Relaxed crystal structures

Ca3Sn2O7 (Cmc21), relaxed in r2SCAN+rVV10:
{"group": "Cmc2_1", "cell": {"a": 19.615, "b": 5.542, "c": 5.705}, "sites": [["Ca", "4a", 0, 0.2362, 0], ["Ca", "8b", 0.1916, 0.2422, 0.1127], ["Sn", "8b", 0.1003, 0.2512, 0.5556], ["O", "4a", 0, 0.3547, 0.5939], ["O", "8b", 0.0782, 0.0526, 0.2553], ["O", "8b", 0.1212, 0.4478, 0.8534], ["O", "8b", 0.2004, 0.1599, 0.5192]]}

K2Ca2Si2O7 (P-31m), relaxed in r2SCAN+rVV10:
{"group": "P-31m", "cell": {"a": 5.388, "c": 6.874}, "sites": [["K", "2c", "1/3", "2/3", 0], ["Ca", "2d", "1/3", "2/3", 0.5], ["Si", "2e", 0, 0, 0.2429], ["O", "1a", 0, 0, 0], ["O", "6k", 0.2927, 0, 0.3027]]}

K2Ca2Si2O7 (P63/mmc), relaxed in r2SCAN+rVV10:
{"group": "P6_3/mmc", "cell": {"a": 5.657, "c": 14.249}, "sites": [["Ca", "2a", 0, 0, 0], ["Ca", "2b", 0, 0, 0.25], ["K", "4f", "1/3", "2/3", 0.583], ["Si", "4f", "1/3", "2/3", 0.1373], ["O", "2c", "1/3", "2/3", 0.25], ["O", "12k", 0.1735, 0.347, 0.1084]]}

Ca4Al6O13 (I-43m), relaxed in r2SCAN+rVV10:
{"group": "I-43m", "cell": {"a": 8.775}, "sites": [["Ca", "8c", 0.1535, 0.1535, 0.1535], ["Al", "12d", 0.25, 0.5, 0], ["O", "2a", 0, 0, 0], ["O", "24g", 0.1396, 0.1396, 0.4095]]}

Ca3Al2O6 (I4/mmm), relaxed in r2SCAN+rVV10:
{"group": "I4/mmm", "cell": {"a": 3.646, "c": 18.83}, "sites": [["Ca", "2a", 0, 0, 0], ["Ca", "4e", 0, 0, 0.1828], ["Al", "4e", 0, 0, 0.3977], ["O", "4e", 0, 0, 0.3031], ["O", "8g", 0, 0.5, 0.083]]}

Ca3Al2O6 (R-3), relaxed in r2SCAN+rVV10:
{"group": "R-3", "cell": {"a": 10.792, "c": 13.353}, "sites": [["Ca", "3a", 0, 0, 0], ["Ca", "6c", 0, 0, 0.2353], ["Ca", "9e", 0.5, 0, 0], ["Ca", "9d", 0.5, 0, 0.5], ["Al", "18f", 0.1698, 0.8604, 0.5664], ["O", "18f", 0.2784, 0.0328, 0.5171], ["O", "18f", 0.1015, 0.8817, 0.68], ["O", "18f", 0.2848, 0.7937, 0.5501]]}

Na6Ca3U2O12 (C2), relaxed in r2SCAN+rVV10:
{"group": "C2", "cell": {"a": 6.651, "b": 20.177, "c": 5.824, "beta": 124.77}, "sites": [["Na", "2a", 0, 0, 0], ["Na", "2a", 0, 0.1491, 0], ["Na", "2a", 0, 0.316, 0], ["Na", "2b", 0, 0.2353, 0.5], ["Na", "2b", 0, 0.4017, 0.5], ["Na", "2b", 0, 0.5677, 0.5], ["Ca", "2a", 0, 0.4892, 0], ["Ca", "2a", 0, 0.8232, 0], ["Ca", "2b", 0, 0.7376, 0.5], ["U", "2a", 0, 0.6529, 0], ["U", "2b", 0, 0.9077, 0.5], ["O", "4c", 0.2019, 0.6606, 0.423], ["O", "4c", 0.2021, 0.5781, 0.9714], ["O", "4c", 0.2122, 0.8295, 0.4877], ["O", "4c", 0.2207, 0.7326, 0.9922], ["O", "4c", 0.2206, 0.9053, 0.9427], ["O", "4c", 0.2398, 0.9732, 0.5144]]}

K2Ca2Si2O7 (C2/m), relaxed in r2SCAN+rVV10:
{"group": "C2/m", "cell": {"a": 9.647, "b": 5.634, "c": 13.776, "beta": 92.11}, "sites": [["K", "4i", 0.3102, 0, 0.3895], ["K", "4i", 0.321, 0, 0.0983], ["Ca", "2a", 0, 0, 0], ["Ca", "2c", 0, 0, 0.5], ["Ca", "4i", 0.02, 0, 0.7564], ["Si", "4i", 0.3385, 0, 0.8575], ["Si", "4i", 0.35, 0, 0.6376], ["O", "4i", 0.2011, 0, 0.9207], ["O", "4i", 0.2204, 0, 0.5617], ["O", "4i", 0.2679, 0, 0.7444], ["O", "8j", 0.0546, 0.262, 0.3651], ["O", "8j", 0.0687, 0.262, 0.1278]]}

Rb2Ca2Si2O7 (P-31m), relaxed in r2SCAN+rVV10:
{"group": "P-31m", "cell": {"a": 5.458, "c": 6.926}, "sites": [["Rb", "2c", "1/3", "2/3", 0], ["Ca", "2d", "1/3", "2/3", 0.5], ["Si", "2e", 0, 0, 0.2451], ["O", "1a", 0, 0, 0], ["O", "6k", 0.2884, 0, 0.3069]]}
